Relaxed structures: P63/mmc Tb(10-10) on P-6m2 WC(10-10)

4 cells of Tb(10-10) on 10 of WC(10-10), with [0001] along [0001]; the film is strained by +0.6% and −0.1% in the plane and −0.2% along its normal. The learned potential PET-MAD placed the film on the substrate, for up to three pairs of terminations. DFT then relaxed up to 6 Å on each side of the interface, with the rest of the substrate held and the rest of the film rigid, and the same atoms of each slab alone.

The interface (C50Tb32W50), relaxed in r2SCAN+rVV10:
132
Lattice="5.6658 0 0 0 14.5245 0 0 0 35.84" pbc="T T F"
W 2.83 0 6.581
W 5.663 0 6.581
W 2.83 2.905 6.581
W 5.663 2.905 6.581
W 2.83 5.809 6.581
W 5.663 5.809 6.581
W 2.83 8.714 6.581
W 5.663 8.714 6.581
W 2.83 11.619 6.581
W 5.663 11.619 6.581
C 1.413 1.452 7.308
C 4.246 1.452 7.308
C 1.413 4.357 7.308
C 4.246 4.357 7.308
C 1.413 7.262 7.308
C 4.246 7.262 7.308
C 1.413 10.167 7.308
C 4.246 10.167 7.308
C 1.413 13.072 7.308
C 4.246 13.072 7.308
W 2.831 1.452 9.012
W 5.664 1.452 9.012
W 2.831 4.357 9.012
W 5.664 4.357 9.012
W 2.831 7.262 9.012
W 5.664 7.262 9.012
W 2.831 10.167 9.012
W 5.664 10.167 9.012
W 2.831 13.072 9.012
W 5.664 13.072 9.012
C 1.411 0 9.868
C 4.244 0 9.868
C 1.411 2.905 9.868
C 4.244 2.905 9.868
C 1.411 5.81 9.868
C 4.244 5.81 9.868
C 1.411 8.715 9.868
C 4.244 8.715 9.868
C 1.411 11.62 9.868
C 4.244 11.62 9.868
W 0 0 11.543
W 2.833 0 11.543
W 0 2.905 11.543
W 2.833 2.905 11.543
W 0 5.81 11.543
W 2.833 5.81 11.543
W 0 8.715 11.543
W 2.833 8.715 11.543
W 0 11.62 11.543
W 2.833 11.62 11.543
C 1.416 1.452 12.381
C 4.249 1.452 12.381
C 1.416 4.357 12.381
C 4.249 4.357 12.381
C 1.416 7.262 12.381
C 4.249 7.262 12.381
C 1.416 10.167 12.381
C 4.249 10.167 12.381
C 1.416 13.072 12.381
C 4.249 13.072 12.381
W 0 1.449 14.053
W 2.833 1.452 14.066
W 0 4.361 14.053
W 2.833 4.358 14.066
W 0 7.265 14.06
W 2.833 7.262 14.061
W 0 10.167 14.063
W 2.833 10.167 14.054
W 0 13.07 14.06
W 2.833 13.074 14.059
C 1.427 0.002 14.9
C 4.24 0.002 14.899
C 1.442 2.905 14.902
C 4.224 2.905 14.902
C 1.429 5.808 14.901
C 4.238 5.809 14.901
C 1.404 8.715 14.9
C 4.262 8.715 14.9
C 1.402 11.62 14.898
C 4.264 11.619 14.898
W 0.001 0.05 16.529
W 0 2.908 16.475
W 0.001 5.762 16.525
W 2.833 8.734 16.525
W 2.833 11.606 16.517
W 2.833 5.828 16.62
W 0.001 8.695 16.617
W 0.001 11.637 16.622
W 2.833 14.505 16.611
W 2.833 2.905 16.688
C 1.393 1.448 17.442
C 4.273 1.447 17.443
C 1.434 7.273 17.369
C 4.233 7.273 17.367
C 1.464 10.17 17.434
C 4.204 10.17 17.433
C 1.438 13.062 17.369
C 4.229 13.062 17.367
C 1.39 4.361 17.451
C 4.275 4.362 17.451
Tb 5.663 2.878 19.163
Tb 0 6.45 19.226
Tb 0 13.827 19.232
Tb 2.835 8.286 19.383
Tb 0.003 10.13 19.378
Tb 2.836 11.972 19.367
Tb 2.828 1.103 19.538
Tb 2.828 4.649 19.546
Tb 5.625 1.092 22.056
Tb 5.625 4.661 22.052
Tb 5.617 8.252 22.085
Tb 5.616 12.013 22.077
Tb 2.787 6.494 22.739
Tb 2.786 10.135 22.705
Tb 2.787 13.774 22.737
Tb 2.791 2.874 22.791
Tb 5.625 2.873 24.999
Tb 5.625 6.504 24.999
Tb 5.625 10.135 24.999
Tb 5.625 13.766 24.999
Tb 2.792 1.059 26.072
Tb 2.792 4.691 26.072
Tb 2.792 8.322 26.072
Tb 2.792 11.953 26.072
Tb 5.622 1.051 28.044
Tb 5.622 4.682 28.044
Tb 5.622 8.313 28.044
Tb 5.622 11.944 28.044
Tb 2.787 2.871 29.124
Tb 2.787 6.502 29.124
Tb 2.787 10.133 29.124
Tb 2.787 13.764 29.124

The strained slab of P63/mmc Tb(10-10) alone (Tb32), relaxed in r2SCAN+rVV10:
32
Lattice="5.6658 0 0 0 14.5245 0 0 0 24" pbc="T T F"
Tb 5.641 2.877 6.842
Tb 5.642 6.508 6.842
Tb 5.642 10.139 6.842
Tb 5.641 13.77 6.842
Tb 2.808 1.061 7.947
Tb 2.809 4.692 7.947
Tb 2.809 8.323 7.947
Tb 2.809 11.954 7.947
Tb 5.641 1.063 9.841
Tb 5.642 4.694 9.841
Tb 5.643 8.325 9.841
Tb 5.642 11.956 9.841
Tb 2.809 2.877 10.941
Tb 2.81 6.508 10.941
Tb 2.81 10.139 10.941
Tb 2.809 13.771 10.941
Tb 5.643 2.88 13.077
Tb 5.643 6.511 13.077
Tb 5.643 10.142 13.077
Tb 5.643 13.773 13.077
Tb 2.81 1.066 14.15
Tb 2.81 4.697 14.15
Tb 2.81 8.328 14.15
Tb 2.81 11.959 14.15
Tb 5.64 1.058 16.122
Tb 5.64 4.689 16.122
Tb 5.64 8.32 16.122
Tb 5.64 11.951 16.122
Tb 2.805 2.877 17.203
Tb 2.805 6.508 17.203
Tb 2.805 10.14 17.203
Tb 2.805 13.771 17.203
